Relaxed structures: Ti6PtGe2

One point defect at a time was put into Ti6PtGe2: Ti vacancy (13-fold site); Pt-on-Ti antisite (6-fold site). The perfect cell has 27 atoms. Its lattice was held, and the atoms relaxed.

A neutral Ti vacancy (13-fold site) in Ti6PtGe2 (P-62m), 27-atom cell, relaxed in r2SCAN:
26
Lattice="-7.1974 0 -3.2918 3.5987 6.2331 -3.2918 3.5987 -6.2331 -3.2918" pbc="T T T"
Pt 0.037 0 -6.645
Ti -1.481 -2.425 -6.55
Ti 2.932 0 -6.515
Ti -1.481 2.425 -6.55
Ti -2.613 -4.592 -5.046
Ge 0.013 -4.119 -5.005
Ti 5.272 0 -4.963
Ge 0.013 4.119 -5.005
Ti -2.613 4.592 -5.046
Ge 3.591 -2.067 -4.931
Ti 0.948 -1.604 -4.892
Ti -1.912 0 -4.913
Ti 0.948 1.604 -4.892
Ge 3.591 2.067 -4.931
Ge -3.598 -2.08 -4.849
Ge -3.598 2.08 -4.849
Ti 2.125 -3.676 -3.291
Ti -1.4 -2.591 -3.312
Ti 2.963 0 -3.334
Ti -1.4 2.591 -3.312
Ti 2.125 3.676 -3.291
Pt -0.034 0 -3.167
Ti -2.068 0 -1.688
Ti 0.992 -1.71 -1.602
Ti 0.992 1.71 -1.602
Pt -0.07 0 -0.096

A neutral Ti vacancy (13-fold site) in Ti6PtGe2 (P-62m), 27-atom cell, relaxed in PBEsol:
26
Lattice="-7.1623 0 -3.2459 3.5812 6.2027 -3.2459 3.5812 -6.2027 -3.2459" pbc="T T T"
Pt 0.029 0 -6.556
Ti -1.483 -2.407 -6.454
Ti 2.913 0 -6.451
Ti -1.483 2.407 -6.454
Ti -2.593 -4.55 -4.969
Ge 0.014 -4.107 -4.953
Ge 0.014 4.107 -4.953
Ti -2.593 4.55 -4.969
Ge 3.572 -2.05 -4.863
Ti 5.227 0 -4.895
Ge 3.572 2.05 -4.863
Ge -3.587 -2.062 -4.759
Ti 0.953 -1.61 -4.835
Ti -1.912 0 -4.834
Ti 0.953 1.61 -4.835
Ge -3.587 2.062 -4.759
Ti -1.38 -2.574 -3.267
Ti 2.939 0 -3.267
Ti -1.38 2.574 -3.267
Ti 2.113 -3.658 -3.248
Ti 2.113 3.658 -3.248
Pt -0.016 0 -3.127
Ti -2.053 0 -1.671
Ti 0.989 -1.72 -1.576
Ti 0.989 1.72 -1.576
Pt -0.069 0 -0.086

A neutral Pt-on-Ti antisite (6-fold site) in Ti6PtGe2 (P-62m), 27-atom cell, relaxed in r2SCAN:
27
Lattice="-7.1974 0 -3.2918 3.5987 6.2331 -3.2918 3.5987 -6.2331 -3.2918" pbc="T T T"
Pt 0.028 0 -9.849
Ti -1.476 -2.552 -6.588
Pt -0.02 0 -6.561
Ti 2.966 0 -6.599
Ti -1.476 2.552 -6.588
Ge 3.621 -2.104 -4.959
Ti 0.99 -1.678 -4.953
Ti -1.955 0 -4.977
Ti 0.99 1.678 -4.953
Ge 3.621 2.104 -4.959
Ti -2.616 -4.588 -4.921
Ge -0.025 -4.107 -4.911
Ge -3.597 -2.081 -4.932
Ti 5.261 0 -4.897
Ge -3.597 2.081 -4.932
Ge -0.025 4.107 -4.911
Ti -2.616 4.588 -4.921
Pt 0.039 0 -3.352
Ti 2.162 -3.73 -3.303
Ti -1.475 -2.457 -3.264
Ti -4.275 0 -3.264
Ti 2.94 0 -3.309
Ti -1.475 2.457 -3.264
Ti 2.162 3.73 -3.303
Pt -2.092 0 -1.675
Ti 0.97 -1.619 -1.65
Ti 0.97 1.619 -1.65

A neutral Pt-on-Ti antisite (6-fold site) in Ti6PtGe2 (P-62m), 27-atom cell, relaxed in PBEsol:
27
Lattice="-7.1623 0 -3.2459 3.5812 6.2027 -3.2459 3.5812 -6.2027 -3.2459" pbc="T T T"
Pt 0.033 0 -9.7
Ti -1.468 -2.535 -6.492
Pt -0.027 0 -6.462
Ti 2.936 0 -6.498
Ti -1.468 2.535 -6.492
Ge -3.585 -2.074 -4.865
Ge 3.603 -2.095 -4.889
Ti 0.993 -1.694 -4.89
Ti -1.967 0 -4.898
Ti 0.993 1.694 -4.89
Ge -3.585 2.074 -4.865
Ge 3.603 2.095 -4.889
Ti -2.598 -4.551 -4.842
Ge -0.021 -4.105 -4.845
Ti 5.218 0 -4.83
Ge -0.021 4.105 -4.845
Ti -2.598 4.551 -4.842
Ti 2.156 -3.723 -3.258
Pt 0.048 0 -3.323
Ti 2.92 0 -3.26
Ti 2.156 3.723 -3.258
Ti -1.459 -2.441 -3.222
Ti -4.279 0 -3.227
Ti -1.459 2.441 -3.222
Pt -2.063 0 -1.657
Ti 0.969 -1.62 -1.63
Ti 0.969 1.62 -1.63
